Relaxed point defects in RbAgZrTe3 (P21/m)

Each is one defect in a periodic cell, named by the atoms that it adds and removes. Nearby atoms may have rearranged, and its site needn't be the most stable one. Unless it was free, the lattice is the bulk crystal's, which may come from another functional.

Rb in place of one Te atom (Ag8Rb9Te23Zr8, charge +1), loosely relaxed in r2SCAN:
48
Lattice="-5.206 0 -10.0883 9.2948 -8.5417 0.0325 -9.2948 -8.5417 -0.0325" pbc="T T T"
Rb -6.218 -7.529 -9.802
Te -7.842 -11.386 -9.544
Te 1.496 -7.47 -9.495
Te -7.869 -3.557 -9.538
Ag -0.229 -9.732 -9.125
Ag -0.223 -5.198 -9.128
Ag -9.389 -8.913 -8.844
Ag -9.385 -6.056 -8.84
Rb -3.793 -11.775 -7.853
Rb -3.739 -16.026 -7.812
Rb -3.792 -3.188 -7.847
Rb -3.476 -7.465 -7.475
Zr -8.412 -11.667 -6.755
Zr 0.872 -11.831 -6.721
Zr 0.931 -7.484 -6.712
Te -1.054 -9.678 -6.45
Te -6.373 -9.487 -6.45
Te -6.389 -5.465 -6.461
Te -1.041 -5.269 -6.453
Te -6.392 -13.862 -6.409
Te 2.901 -9.64 -6.38
Te -1.158 -13.852 -6.282
Te -10.447 -9.655 -6.316
Zr -8.497 -7.481 -6.261
Te -4.236 -11.782 -3.77
Te -4.237 -3.162 -3.76
Te 1.113 -11.795 -3.729
Te -4.163 -7.473 -3.692
Te 1.023 -7.469 -3.699
Te 1.119 -3.154 -3.73
Te 5.087 -7.477 -3.649
Zr 3.083 -9.592 -3.363
Te -8.294 -7.476 -3.425
Zr 3.094 -5.351 -3.365
Zr -6.173 -9.611 -3.332
Zr -6.172 -5.334 -3.334
Rb -1.592 -9.76 -2.702
Rb -1.584 -5.179 -2.672
Rb -1.558 -13.798 -2.16
Rb -1.555 -1.15 -2.149
Ag -5 -11.791 -1.101
Ag 4.279 -11.696 -1.063
Ag -4.808 -7.481 -1.034
Ag 4.276 -7.486 -0.987
Te 2.623 -13.905 -0.568
Te -6.67 -9.603 -0.595
Te 2.425 -9.6 -0.575
Te 2.443 -5.357 -0.578

Rb in place of one Te atom (Ag8Rb9Te23Zr8, charge +3), loosely relaxed in r2SCAN:
48
Lattice="-5.206 0 -10.0883 9.2948 -8.5417 0.0325 -9.2948 -8.5417 -0.0325" pbc="T T T"
Te -7.577 -11.533 -9.508
Rb -7.9 -7.513 -9.543
Te 1.613 -7.469 -9.484
Te -7.617 -3.427 -9.512
Ag -0.137 -9.687 -9.121
Ag -0.126 -5.24 -9.123
Ag -0.675 -13.206 -8.908
Ag -9.955 -10.357 -8.926
Rb -3.73 -16.029 -7.892
Rb -3.854 -11.647 -7.792
Rb -3.549 -7.472 -7.772
Rb -3.846 -3.311 -7.772
Zr -8.284 -11.767 -6.683
Zr 0.987 -11.744 -6.663
Zr 0.954 -7.488 -6.735
Te -1.019 -9.655 -6.463
Te -1.009 -5.296 -6.465
Te -6.3 -13.896 -6.405
Te -10.368 -9.602 -6.352
Te 2.987 -9.611 -6.375
Te -6.374 -9.432 -6.4
Te -6.383 -5.516 -6.406
Te -1.087 -13.9 -6.317
Zr -8.453 -7.477 -5.868
Te -4.1 -11.776 -3.839
Te -4.104 -3.166 -3.82
Te 1.198 -11.748 -3.716
Te 1.141 -7.464 -3.728
Te 5.222 -7.479 -3.694
Te 1.204 -3.195 -3.706
Te -4.118 -7.47 -3.531
Zr -6.043 -9.734 -3.411
Zr 3.199 -9.536 -3.377
Zr 3.211 -5.4 -3.377
Zr -6.051 -5.205 -3.414
Te -8.21 -7.482 -3.198
Rb -1.42 -9.723 -2.62
Rb -1.42 -5.213 -2.618
Rb -1.509 -13.8 -2.202
Rb -1.503 -1.148 -2.177
Ag -5.669 -7.463 -1.284
Ag -4.799 -11.871 -1.19
Ag 4.469 -11.624 -1.138
Ag 4.42 -7.482 -1.026
Te 2.48 -13.674 -0.575
Te -6.774 -9.815 -0.598
Te 2.581 -9.595 -0.613
Te 2.598 -5.355 -0.612

Rb in place of one Te atom (Ag8Rb9Te23Zr8, charge +2, atomic moments summing to 0.5 μB), loosely relaxed in r2SCAN:
48
Lattice="-5.206 0 -10.0883 9.2948 -8.5417 0.0325 -9.2948 -8.5417 -0.0325" pbc="T T T"
Rb -6.308 -7.509 -9.779
Te -7.856 -11.343 -9.545
Te 1.49 -7.471 -9.488
Te -7.882 -3.607 -9.536
Ag -0.224 -9.733 -9.126
Ag -0.222 -5.203 -9.127
Ag -9.532 -8.996 -8.858
Ag -9.547 -5.969 -8.845
Rb -3.794 -11.776 -7.851
Rb -3.782 -16.033 -7.814
Rb -3.788 -3.188 -7.839
Rb -3.464 -7.464 -7.517
Zr 0.895 -11.827 -6.705
Zr -8.381 -11.678 -6.741
Zr 0.9 -7.488 -6.712
Te -1.057 -9.698 -6.453
Te -6.386 -5.478 -6.453
Te -1.043 -5.252 -6.453
Te -6.4 -13.862 -6.417
Te 2.89 -9.647 -6.387
Te -6.369 -9.474 -6.443
Te -10.441 -9.622 -6.301
Te -1.159 -13.884 -6.249
Zr -8.493 -7.48 -6.14
Te -4.212 -11.805 -3.795
Te -4.211 -3.142 -3.788
Te 1.129 -11.811 -3.713
Te -4.127 -7.469 -3.693
Te 1.03 -7.471 -3.705
Te 5.096 -7.48 -3.657
Te 1.133 -3.135 -3.717
Zr -6.119 -9.642 -3.366
Zr 3.091 -9.578 -3.367
Te -8.24 -7.476 -3.356
Zr 3.1 -5.364 -3.371
Zr -6.12 -5.298 -3.368
Rb -1.565 -9.779 -2.727
Rb -1.56 -5.162 -2.701
Rb -1.56 -13.802 -2.146
Rb -1.56 -1.145 -2.134
Ag -4.972 -11.829 -1.13
Ag 4.306 -11.662 -1.091
Ag -4.888 -7.476 -1.075
Ag 4.276 -7.487 -0.995
Te 2.668 -13.876 -0.554
Te -6.622 -9.626 -0.585
Te 2.434 -9.603 -0.583
Te 2.45 -5.353 -0.589

Ag in place of one Te atom (Ag9Rb8Te23Zr8, charge +1), relaxed in r2SCAN:
48
Lattice="-5.206 0 -10.0883 9.2948 -8.5417 0.0325 -9.2948 -8.5417 -0.0325" pbc="T T T"
Te -7.693 -11.65 -9.494
Te 1.566 -7.473 -9.496
Te -7.723 -3.304 -9.497
Ag -7.839 -7.491 -9.196
Ag -9.582 -9.635 -9.094
Ag -0.238 -9.643 -9.109
Ag -9.586 -5.348 -9.081
Ag -0.228 -5.296 -9.111
Rb -3.745 -16.026 -7.851
Rb -3.772 -11.755 -7.88
Rb -3.761 -3.202 -7.866
Rb -3.657 -7.472 -7.846
Zr 0.866 -11.766 -6.705
Zr -8.414 -11.731 -6.736
Zr 0.928 -7.484 -6.728
Te -6.352 -9.522 -6.469
Te -6.367 -5.418 -6.473
Te -6.353 -13.872 -6.409
Te -1.114 -13.887 -6.378
Te -10.403 -9.615 -6.422
Te -1.081 -9.622 -6.446
Te 2.936 -9.634 -6.38
Te -1.073 -5.325 -6.448
Zr -8.387 -7.477 -6.277
Te 1.155 -11.765 -3.734
Te -4.12 -11.732 -3.748
Te -4.112 -7.469 -3.663
Te 1.128 -7.468 -3.74
Te 5.179 -7.48 -3.681
Te -4.126 -3.213 -3.741
Te 1.161 -3.18 -3.734
Te -8.207 -7.478 -3.481
Zr -6.084 -9.632 -3.41
Zr 3.173 -9.59 -3.398
Zr 3.184 -5.35 -3.398
Zr -6.093 -5.311 -3.407
Rb -1.446 -9.595 -2.272
Rb -1.449 -5.337 -2.292
Rb -1.511 -13.83 -2.244
Rb -1.508 -1.121 -2.23
Ag -4.919 -11.755 -1.079
Ag 4.359 -11.743 -1.041
Ag 4.335 -7.488 -1.019
Ag -4.773 -7.481 -0.94
Te -6.702 -9.587 -0.652
Te 2.586 -13.922 -0.619
Te 2.509 -9.63 -0.629
Te 2.526 -5.332 -0.631

Ag in place of one Te atom (Ag9Rb8Te23Zr8, charge +3), loosely relaxed in r2SCAN:
48
Lattice="-5.206 0 -10.0883 9.2948 -8.5417 0.0325 -9.2948 -8.5417 -0.0325" pbc="T T T"
Te -7.917 -7.463 -9.653
Te -7.714 -11.769 -9.416
Te 1.569 -7.475 -9.421
Te -7.745 -3.173 -9.423
Ag -9.631 -9.687 -9.132
Ag -9.662 -5.257 -9.123
Ag -0.303 -9.559 -8.999
Ag -0.283 -5.378 -9.002
Rb -3.869 -16.029 -7.952
Rb -3.837 -11.737 -7.828
Rb -3.87 -7.47 -7.841
Rb -3.829 -3.216 -7.817
Zr -8.579 -7.473 -7.024
Zr -8.525 -11.855 -6.707
Zr 0.753 -11.648 -6.682
Zr 0.894 -7.48 -6.67
Te -1.151 -13.912 -6.398
Te -10.433 -9.584 -6.438
Te -1.17 -5.384 -6.352
Te -6.394 -13.887 -6.31
Te -6.54 -9.624 -6.326
Te -1.175 -9.561 -6.347
Te 2.885 -9.618 -6.273
Te -6.549 -5.324 -6.321
Ag -6.727 -7.475 -4.698
Te 1.176 -11.717 -3.733
Te 1.083 -7.466 -3.683
Te 1.183 -3.223 -3.723
Te -3.962 -11.96 -3.647
Te -4.213 -7.467 -3.624
Te 5.213 -7.48 -3.629
Te -3.978 -2.988 -3.63
Zr -5.87 -9.997 -3.359
Zr -5.889 -4.946 -3.353
Zr 3.153 -9.477 -3.3
Zr 3.163 -5.462 -3.301
Rb -1.403 -9.656 -2.183
Rb -1.412 -5.271 -2.203
Rb -1.256 -0.981 -2.153
Rb -1.266 -13.965 -2.149
Ag -5.246 -7.466 -1.053
Ag -4.857 -11.865 -0.985
Ag 4.364 -7.478 -0.971
Ag 4.397 -11.628 -0.941
Te 2.455 -13.771 -0.702
Te -6.808 -9.73 -0.738
Te 2.491 -9.579 -0.556
Te 2.512 -5.36 -0.554

Ag in place of one Te atom (Ag9Rb8Te23Zr8, charge +2, atomic moments summing to 0.5 μB), loosely relaxed in r2SCAN:
48
Lattice="-5.206 0 -10.0883 9.2948 -8.5417 0.0325 -9.2948 -8.5417 -0.0325" pbc="T T T"
Te -7.898 -7.461 -9.595
Te -7.755 -3.181 -9.451
Te -7.715 -11.763 -9.443
Te 1.567 -7.477 -9.438
Ag -9.619 -9.676 -9.109
Ag -9.661 -5.274 -9.103
Ag -0.298 -9.578 -9.021
Ag -0.278 -5.365 -9.019
Rb -3.843 -16.033 -7.923
Rb -3.817 -11.733 -7.827
Rb -3.843 -7.472 -7.827
Rb -3.81 -3.212 -7.803
Zr -8.541 -7.475 -6.944
Zr -8.474 -11.821 -6.714
Zr 0.795 -11.673 -6.69
Zr 0.903 -7.48 -6.684
Te -1.139 -13.903 -6.374
Te -10.427 -9.596 -6.418
Te -1.157 -9.572 -6.369
Te -1.139 -5.369 -6.367
Te -6.37 -13.892 -6.328
Te -6.46 -9.605 -6.345
Te 2.917 -9.609 -6.302
Te -6.476 -5.337 -6.348
Ag -6.884 -7.474 -4.568
Te 1.127 -11.712 -3.712
Te -4.208 -7.468 -3.659
Te 1.094 -7.465 -3.687
Te 1.159 -3.23 -3.71
Te -3.993 -11.902 -3.65
Te 5.2 -7.478 -3.624
Te -4.018 -3.048 -3.636
Zr -5.936 -9.927 -3.358
Zr -5.968 -5.009 -3.363
Zr 3.155 -9.509 -3.312
Zr 3.169 -5.427 -3.308
Rb -1.264 -13.956 -2.19
Rb -1.43 -9.632 -2.196
Rb -1.434 -5.291 -2.216
Rb -1.262 -0.983 -2.206
Ag -5.189 -7.471 -1.069
Ag -4.885 -11.838 -0.989
Ag 4.351 -7.479 -0.969
Ag 4.363 -11.664 -0.95
Te 2.443 -13.809 -0.679
Te -6.809 -9.705 -0.706
Te 2.482 -9.582 -0.565
Te 2.505 -5.358 -0.56

Ag in place of one Zr atom (Ag9Rb8Te24Zr7, charge -3), relaxed in r2SCAN:
48
Lattice="-5.206 0 -10.0883 9.2948 -8.5417 0.0325 -9.2948 -8.5417 -0.0325" pbc="T T T"
Te -7.738 -7.478 -9.563
Te -7.695 -11.808 -9.513
Te 1.61 -7.47 -9.491
Te -7.706 -3.138 -9.509
Ag -9.544 -9.671 -9.138
Ag -0.264 -9.576 -9.05
Ag -9.539 -5.292 -9.115
Ag -0.266 -5.365 -9.047
Rb -3.746 -11.765 -7.896
Rb -3.718 -3.188 -7.881
Rb -3.558 -16.027 -7.765
Rb -3.921 -7.487 -7.79
Ag -8.419 -7.407 -6.781
Zr 0.904 -11.797 -6.685
Zr -8.389 -11.712 -6.721
Zr 0.941 -7.484 -6.71
Te -10.415 -9.805 -6.457
Te -6.308 -13.934 -6.356
Te -1.158 -13.666 -6.413
Te -6.262 -9.799 -6.364
Te -1.078 -9.547 -6.399
Te -1.078 -5.408 -6.397
Te -6.248 -5.153 -6.369
Te 2.988 -9.571 -6.328
Te -8.166 -7.469 -3.845
Te 1.125 -11.704 -3.696
Te -4.129 -7.472 -3.716
Te 1.136 -7.471 -3.7
Te 1.126 -3.249 -3.696
Te -4.12 -11.769 -3.633
Te 5.195 -7.478 -3.616
Te -4.121 -3.178 -3.63
Zr -6.156 -9.579 -3.472
Zr -6.157 -5.36 -3.464
Zr 3.183 -9.601 -3.365
Zr 3.182 -5.339 -3.365
Rb -1.388 -13.89 -2.311
Rb -1.384 -1.049 -2.317
Rb -1.49 -9.591 -2.202
Rb -1.484 -5.34 -2.193
Ag -4.964 -11.788 -0.99
Ag 4.329 -11.721 -0.956
Ag -4.913 -7.496 -1.027
Ag 4.352 -7.484 -0.966
Te -6.81 -9.619 -0.669
Te 2.5 -13.894 -0.633
Te 2.487 -9.588 -0.579
Te 2.491 -5.377 -0.575

Ag in place of one Zr atom (Ag9Rb8Te24Zr7, charge -2, atomic moments summing to 0.7 μB), loosely relaxed in r2SCAN:
48
Lattice="-5.206 0 -10.0883 9.2948 -8.5417 0.0325 -9.2948 -8.5417 -0.0325" pbc="T T T"
Te -7.714 -11.807 -9.507
Te -7.809 -7.471 -9.491
Te 1.606 -7.475 -9.482
Te -7.736 -3.139 -9.497
Ag -9.577 -9.695 -9.136
Ag -0.278 -9.57 -9.055
Ag -0.27 -5.372 -9.056
Ag -9.585 -5.262 -9.108
Rb -3.758 -11.76 -7.925
Rb -3.72 -3.188 -7.879
Rb -3.57 -16.03 -7.792
Rb -3.918 -7.481 -7.806
Zr -8.413 -11.752 -6.732
Zr 0.826 -11.743 -6.694
Zr 0.951 -7.478 -6.7
Ag -8.287 -7.423 -6.682
Te -10.403 -9.768 -6.451
Te -6.313 -13.922 -6.361
Te -1.171 -13.683 -6.407
Te -6.27 -9.787 -6.361
Te -1.107 -9.524 -6.404
Te -1.085 -5.398 -6.402
Te -6.306 -5.192 -6.372
Te 2.97 -9.594 -6.336
Te -8.115 -7.47 -3.857
Te 1.144 -11.687 -3.722
Te -4.104 -7.473 -3.7
Te 1.132 -7.474 -3.704
Te 1.155 -3.267 -3.724
Te -4.096 -3.17 -3.654
Te -4.088 -11.795 -3.641
Te 5.207 -7.48 -3.633
Zr -6.091 -9.636 -3.479
Zr -6.104 -5.318 -3.465
Zr 3.191 -9.59 -3.367
Zr 3.193 -5.354 -3.361
Rb -1.371 -13.896 -2.29
Rb -1.376 -1.051 -2.306
Rb -1.469 -9.581 -2.145
Rb -1.464 -5.354 -2.139
Ag -4.982 -11.774 -1.01
Ag 4.317 -11.732 -0.984
Ag -4.928 -7.485 -1.02
Ag 4.369 -7.484 -0.98
Te 2.471 -13.899 -0.663
Te -6.828 -9.604 -0.699
Te 2.493 -9.587 -0.594
Te 2.499 -5.381 -0.582

Zr in place of one Te atom (Ag8Rb8Te23Zr9, charge +2), loosely relaxed in r2SCAN:
48
Lattice="-5.206 0 -10.0883 9.2948 -8.5417 0.0325 -9.2948 -8.5417 -0.0325" pbc="T T T"
Te -7.664 -7.471 -9.472
Te -7.627 -11.715 -9.399
Te 1.585 -7.477 -9.408
Te -7.615 -3.23 -9.398
Ag -9.498 -9.588 -9.081
Ag -9.494 -5.352 -9.08
Ag -0.109 -9.659 -8.925
Ag -0.104 -5.298 -8.922
Rb -3.899 -16.012 -8.312
Rb -3.681 -11.654 -7.858
Rb -3.676 -3.301 -7.848
Rb -3.658 -7.482 -7.727
Zr -8.42 -11.617 -6.669
Zr -8.344 -7.485 -6.723
Zr 0.91 -7.485 -6.718
Zr 0.884 -11.886 -6.634
Te -10.424 -9.55 -6.455
Te -1.128 -13.936 -6.422
Te -6.175 -13.806 -6.339
Te 3.123 -9.67 -6.313
Te -6.331 -9.593 -6.316
Te -0.951 -9.614 -6.282
Te -6.333 -5.366 -6.315
Te -0.95 -5.341 -6.28
Zr 3.915 -7.465 -4.765
Te 0.985 -11.931 -3.659
Te -4.15 -11.676 -3.693
Te -8.213 -7.468 -3.707
Te -4.095 -7.473 -3.655
Te 1.325 -7.479 -3.68
Te -4.14 -3.267 -3.695
Te 0.976 -3.02 -3.664
Zr -6.119 -9.502 -3.325
Zr -6.11 -5.428 -3.325
Zr 3.003 -9.995 -3.191
Zr 3.001 -4.943 -3.189
Rb -1.71 -13.974 -2.288
Rb -1.706 -0.971 -2.277
Rb -1.402 -9.602 -2.194
Rb -1.401 -5.348 -2.193
Ag 4.241 -7.473 -1.919
Ag -4.808 -11.756 -0.962
Ag -4.937 -7.477 -0.984
Ag 4.496 -11.725 -0.936
Te 2.6 -13.812 -0.561
Te -6.704 -9.678 -0.591
Te 2.745 -9.518 -0.461
Te 2.75 -5.433 -0.464

Zr in place of one Te atom (Ag8Rb8Te23Zr9, charge +4), loosely relaxed in r2SCAN:
48
Lattice="-5.206 0 -10.0883 9.2948 -8.5417 0.0325 -9.2948 -8.5417 -0.0325" pbc="T T T"
Te -8.045 -7.37 -9.946
Te -7.655 -11.885 -9.503
Te 1.598 -7.463 -9.385
Te -7.776 -3.207 -9.431
Ag -9.804 -5.185 -9.236
Ag -9.496 -9.739 -9.12
Ag -0.279 -9.558 -8.99
Ag -0.285 -5.437 -8.926
Rb -3.719 -11.739 -7.864
Rb -3.884 -16.008 -7.839
Rb -3.636 -7.284 -7.773
Rb -3.84 -3.289 -7.567
Zr -8.661 -7.223 -7.299
Te -6.243 -9.523 -7.158
Zr -8.308 -11.791 -6.811
Zr 0.749 -11.653 -6.698
Zr 0.929 -7.468 -6.645
Te -1.251 -13.803 -6.458
Te -6.325 -13.818 -6.259
Te 2.889 -9.628 -6.266
Te -1.139 -9.524 -6.332
Te -10.141 -9.431 -6.279
Te -1.021 -5.246 -6.27
Te -6.654 -5.586 -6.14
Zr -7.317 -8.524 -4.939
Te 1.118 -11.678 -3.752
Te -7.984 -11.329 -3.85
Te -4.682 -7.575 -3.736
Te 1.153 -7.381 -3.68
Te -3.838 -11.977 -3.575
Te 5.245 -7.498 -3.58
Te -4.066 -3.058 -3.626
Zr 3.136 -9.469 -3.281
Zr 3.308 -5.429 -3.281
Zr -6.045 -4.961 -3.324
Zr -5.711 -10.055 -2.849
Rb -1.326 -5.158 -2.337
Rb -1.217 -14.033 -2.19
Rb -1.309 -9.606 -2.174
Rb -1.373 -1.051 -2.017
Ag -5.511 -7.425 -1.047
Ag -4.789 -12.053 -0.889
Ag 4.326 -11.571 -0.949
Ag 4.38 -7.463 -0.926
Te 2.289 -13.7 -0.689
Te 2.484 -5.352 -0.584
Te 2.471 -9.519 -0.538
Te -6.816 -9.792 -0.345

Zr in place of one Te atom (Ag8Rb8Te23Zr9, charge +6), loosely relaxed in r2SCAN:
48
Lattice="-5.206 0 -10.0883 9.2948 -8.5417 0.0325 -9.2948 -8.5417 -0.0325" pbc="T T T"
Te -8.302 -7.473 -9.735
Te -7.701 -11.831 -9.364
Te 1.553 -7.468 -9.417
Te -7.712 -3.121 -9.364
Ag -9.666 -9.868 -9.05
Ag -9.69 -5.094 -9.056
Ag -0.33 -9.513 -8.972
Ag -0.329 -5.43 -8.972
Rb -3.878 -16.01 -7.966
Rb -3.882 -7.468 -7.985
Rb -3.88 -11.721 -7.825
Rb -3.883 -3.224 -7.807
Zr -8.817 -7.476 -7.104
Zr -8.582 -11.95 -6.698
Zr 0.713 -11.528 -6.67
Zr 0.881 -7.468 -6.68
Te -10.473 -9.633 -6.372
Te -6.424 -13.896 -6.294
Te -1.172 -13.852 -6.342
Te -6.586 -9.554 -6.304
Te 2.877 -9.594 -6.267
Te -1.22 -9.524 -6.331
Te -6.602 -5.405 -6.302
Te -1.218 -5.415 -6.333
Zr -6.613 -7.486 -4.559
Te 1.216 -11.648 -3.752
Te -4.027 -7.479 -3.835
Te -3.848 -12.071 -3.669
Te 1.098 -7.473 -3.686
Te 1.197 -3.304 -3.741
Te 5.299 -7.473 -3.599
Te -3.83 -2.875 -3.629
Zr -5.855 -10.268 -3.325
Zr 3.214 -9.406 -3.306
Zr 3.213 -5.541 -3.303
Zr -5.831 -4.686 -3.347
Rb -1.171 -13.959 -2.074
Rb -1.34 -9.67 -2.061
Rb -1.324 -5.29 -2.035
Rb -1.141 -0.986 -2.04
Ag -5.732 -7.467 -1.648
Ag -4.732 -11.971 -0.997
Ag 4.359 -7.471 -0.961
Ag 4.538 -11.521 -0.944
Te 2.548 -13.649 -0.733
Te -6.728 -9.836 -0.74
Te 2.517 -9.602 -0.566
Te 2.524 -5.325 -0.562

Zr in place of one Te atom (Ag8Rb8Te23Zr9, charge -2), loosely relaxed in r2SCAN:
48
Lattice="-5.206 0 -10.0883 9.2948 -8.5417 0.0325 -9.2948 -8.5417 -0.0325" pbc="T T T"
Te -7.731 -11.493 -9.567
Te 1.586 -7.452 -9.569
Te -7.797 -3.44 -9.586
Ag -0.217 -9.664 -9.192
Ag -0.184 -5.254 -9.164
Ag -9.465 -9.272 -8.805
Ag -9.422 -5.747 -8.824
Zr -7.184 -7.541 -8.52
Rb -3.814 -11.669 -7.977
Rb -3.869 -3.267 -7.958
Rb -3.409 -7.495 -7.851
Rb -3.79 -16.033 -7.832
Zr -8.43 -11.478 -6.753
Zr 0.946 -7.397 -6.765
Zr 0.851 -12.057 -6.738
Te -6.351 -13.777 -6.477
Te 2.872 -9.696 -6.456
Te -0.973 -9.648 -6.501
Te -6.321 -5.536 -6.475
Te -1.039 -5.28 -6.501
Te -6.305 -9.465 -6.431
Zr -8.758 -7.504 -6.432
Te -10.683 -9.758 -6.257
Te -1.379 -13.764 -6.246
Te 1.116 -11.799 -3.762
Te 1.158 -7.439 -3.806
Te -4.178 -3.268 -3.771
Te -4.142 -11.676 -3.75
Te 5.166 -7.477 -3.746
Te 1.127 -3.157 -3.747
Te -4.136 -7.473 -3.589
Zr 3.183 -9.632 -3.517
Te -8.27 -7.499 -3.521
Zr 3.197 -5.28 -3.482
Zr -6.232 -5.411 -3.358
Zr -6.181 -9.551 -3.308
Rb -1.417 -9.58 -2.383
Rb -1.446 -5.342 -2.394
Rb -1.54 -13.798 -2.287
Rb -1.553 -1.157 -2.269
Ag -4.921 -11.735 -1.088
Ag 4.307 -11.73 -1.086
Ag 4.353 -7.486 -1.087
Ag -4.543 -7.512 -0.803
Te 2.492 -9.598 -0.717
Te 2.553 -5.331 -0.687
Te 2.63 -13.929 -0.568
Te -6.677 -9.591 -0.571

Zr in place of one Te atom (Ag8Rb8Te23Zr9, charge +3, atomic moments summing to 0.7 μB), loosely relaxed in r2SCAN:
48
Lattice="-5.206 0 -10.0883 9.2948 -8.5417 0.0325 -9.2948 -8.5417 -0.0325" pbc="T T T"
Te -7.665 -7.471 -9.478
Te -7.63 -11.712 -9.4
Te 1.586 -7.474 -9.415
Te -7.616 -3.234 -9.403
Ag -9.5 -9.582 -9.077
Ag -9.495 -5.358 -9.079
Ag -0.093 -9.658 -8.917
Ag -0.093 -5.295 -8.912
Rb -3.882 -16.011 -8.314
Rb -3.667 -11.654 -7.857
Rb -3.669 -3.304 -7.852
Rb -3.649 -7.48 -7.711
Zr 0.882 -11.912 -6.656
Zr -8.423 -11.588 -6.687
Zr -8.334 -7.481 -6.739
Zr 0.896 -7.477 -6.743
Te -1.123 -13.94 -6.418
Te -10.417 -9.546 -6.446
Te -6.187 -13.788 -6.336
Te 3.111 -9.692 -6.311
Te -6.333 -9.592 -6.311
Te -0.932 -9.62 -6.272
Te -6.327 -5.367 -6.311
Te -0.937 -5.332 -6.269
Zr 3.807 -7.47 -4.793
Te -4.136 -11.659 -3.695
Te -8.209 -7.471 -3.714
Te -4.087 -7.476 -3.665
Te 1.289 -7.477 -3.673
Te -4.131 -3.286 -3.694
Te 0.988 -11.93 -3.647
Te 0.977 -3.019 -3.647
Zr -6.12 -9.479 -3.324
Zr -6.113 -5.459 -3.322
Zr 3.019 -10.061 -3.159
Zr 3.017 -4.879 -3.161
Rb -1.712 -13.971 -2.29
Rb -1.707 -0.971 -2.278
Rb -1.41 -9.609 -2.181
Rb -1.411 -5.344 -2.183
Ag 4.179 -7.472 -1.962
Ag -4.794 -11.745 -0.964
Ag -4.933 -7.477 -0.991
Ag 4.509 -11.738 -0.934
Te 2.603 -13.812 -0.565
Te -6.699 -9.679 -0.595
Te 2.763 -9.518 -0.461
Te 2.769 -5.43 -0.465

Zr in place of one Te atom (Ag8Rb8Te23Zr9, charge +5, atomic moments summing to 0.5 μB), loosely relaxed in r2SCAN:
48
Lattice="-5.206 0 -10.0883 9.2948 -8.5417 0.0325 -9.2948 -8.5417 -0.0325" pbc="T T T"
Te -8.193 -7.449 -9.805
Te -7.677 -11.783 -9.386
Te 1.579 -7.495 -9.395
Te -7.713 -3.166 -9.392
Ag -9.642 -9.783 -9.087
Ag -9.721 -5.132 -9.129
Ag -0.299 -9.555 -8.983
Ag -0.273 -5.409 -8.974
Rb -3.863 -16.02 -7.965
Rb -3.857 -7.462 -7.902
Rb -3.867 -11.703 -7.8
Rb -3.852 -3.227 -7.743
Zr -8.689 -7.385 -7.148
Zr -8.535 -11.855 -6.717
Zr 0.753 -11.602 -6.671
Zr 0.888 -7.464 -6.656
Te -1.186 -13.854 -6.391
Te -10.404 -9.541 -6.375
Te -6.422 -13.878 -6.297
Te -6.529 -9.556 -6.332
Te 2.875 -9.599 -6.259
Te -1.177 -9.549 -6.332
Te -6.57 -5.43 -6.275
Te -1.168 -5.373 -6.327
Zr -7.025 -7.587 -4.45
Te 1.208 -11.707 -3.752
Te -4.276 -7.471 -3.782
Te -3.833 -12.058 -3.675
Te 1.141 -7.465 -3.66
Te 1.263 -3.231 -3.748
Te -3.879 -2.937 -3.678
Te 5.289 -7.489 -3.591
Zr -5.838 -4.84 -3.374
Zr -5.768 -10.142 -3.324
Zr 3.222 -9.466 -3.3
Zr 3.237 -5.507 -3.278
Rb -1.357 -5.274 -2.171
Rb -1.351 -9.647 -2.141
Rb -1.221 -13.942 -2.048
Rb -1.221 -1.046 -2.041
Ag -5.77 -7.475 -1.487
Ag -4.724 -11.953 -0.999
Ag 4.514 -11.547 -0.988
Ag 4.378 -7.477 -0.945
Te 2.469 -13.645 -0.72
Te -6.766 -9.867 -0.721
Te 2.525 -9.596 -0.563
Te 2.553 -5.335 -0.547

Zr in place of one Te atom (Ag8Rb8Te23Zr9, charge -1, atomic moments summing to 0.7 μB), loosely relaxed in r2SCAN:
48
Lattice="-5.206 0 -10.0883 9.2948 -8.5417 0.0325 -9.2948 -8.5417 -0.0325" pbc="T T T"
Te -7.748 -11.467 -9.555
Te 1.577 -7.465 -9.557
Te -7.816 -3.463 -9.569
Ag -0.224 -9.669 -9.171
Ag -0.182 -5.248 -9.157
Ag -9.506 -9.249 -8.8
Ag -9.469 -5.75 -8.832
Zr -7.198 -7.536 -8.546
Rb -3.835 -11.694 -7.982
Rb -3.829 -3.276 -7.95
Rb -3.784 -16.019 -7.839
Rb -3.415 -7.47 -7.835
Zr -8.45 -11.518 -6.753
Zr 0.95 -7.476 -6.765
Zr 0.839 -11.954 -6.737
Te -6.382 -13.808 -6.468
Te -1.023 -9.64 -6.488
Te -6.357 -5.506 -6.495
Te -1.014 -5.304 -6.488
Te 2.905 -9.687 -6.442
Te -6.322 -9.463 -6.447
Zr -8.744 -7.495 -6.439
Te -1.343 -13.742 -6.253
Te -10.66 -9.763 -6.236
Te 1.14 -11.791 -3.766
Te -4.146 -11.684 -3.76
Te 1.173 -7.462 -3.806
Te -4.175 -3.262 -3.776
Te 5.172 -7.482 -3.738
Te 1.163 -3.151 -3.744
Te -4.14 -7.469 -3.616
Zr 3.191 -9.637 -3.485
Te -8.259 -7.484 -3.526
Zr 3.217 -5.305 -3.48
Zr -6.211 -5.396 -3.359
Zr -6.176 -9.547 -3.32
Rb -1.427 -9.593 -2.411
Rb -1.447 -5.328 -2.435
Rb -1.539 -13.8 -2.263
Rb -1.537 -1.162 -2.243
Ag -4.925 -11.76 -1.097
Ag 4.31 -11.711 -1.091
Ag 4.353 -7.491 -1.078
Ag -4.57 -7.506 -0.831
Te 2.49 -9.598 -0.698
Te 2.55 -5.342 -0.694
Te 2.65 -13.928 -0.574
Te -6.652 -9.59 -0.577
